Relaxed structures: Fm-3m SrTe(100) on I4/mmm Sr4As2O(001)

1 cell of SrTe(100) on 1 of Sr4As2O(001), with [01-1] along [010]; the film is strained by +2.5% and +2.5% in the plane and −0.6% along its normal. The learned potential PET-MAD placed the film on the substrate, for up to three pairs of terminations. DFT then relaxed up to 6 Å on each side of the interface, with the rest of the substrate held and the rest of the film rigid, and the same atoms of each slab alone.

The interface (6 As, 3 O, 18 Sr and 6 Te atoms), relaxed in r2SCAN+rVV10:
33
Lattice="4.8388 0 0 0 4.8388 0 0 0 56" pbc="T T F"
Sr 0.001 0.007 7.304
As 2.416 2.415 7.838
O 0 4.838 9.908
Sr 2.418 0 10.034
Sr 4.836 2.42 10.037
As 2.419 2.419 12.293
Sr 0 0 12.903
Sr 2.419 2.419 15.405
As 0 0 16.015
Sr 2.419 0 18.229
Sr 0 2.419 18.229
O 2.419 2.419 18.229
As 0 0 20.444
Sr 2.419 2.419 21.054
Sr 0 0 23.556
As 2.419 2.419 24.166
Sr 2.419 0 26.368
Sr 4.838 2.42 26.377
O 0.001 4.837 26.36
As 2.419 2.42 28.643
Sr 0.003 4.838 29.087
Sr 2.42 2.417 31.988
Te 4.836 0 32.231
Te 2.418 2.418 35.385
Sr 0.001 4.836 35.467
Sr 2.417 2.415 38.73
Te 4.836 4.834 38.73
Te 2.417 2.415 42.051
Sr 4.836 4.834 42.051
Te 4.838 4.837 45.339
Sr 2.426 2.42 45.38
Sr 0.004 4.836 48.575
Te 2.42 2.417 48.696

The strained slab of Fm-3m SrTe(100) alone (6 Sr and 6 Te atoms), relaxed in r2SCAN+rVV10:
12
Lattice="4.8388 0 0 0 4.8388 0 0 0 30.24" pbc="T T F"
Te 0.001 4.836 6.816
Sr 2.423 2.415 6.936
Sr 0 4.835 10.131
Te 2.417 2.417 10.171
Sr 2.417 2.415 13.459
Te 4.836 4.834 13.459
Te 2.417 2.415 16.78
Sr 4.836 4.834 16.78
Sr 2.426 2.42 20.108
Te 4.838 4.837 20.067
Sr 0.004 4.836 23.303
Te 2.42 2.417 23.424
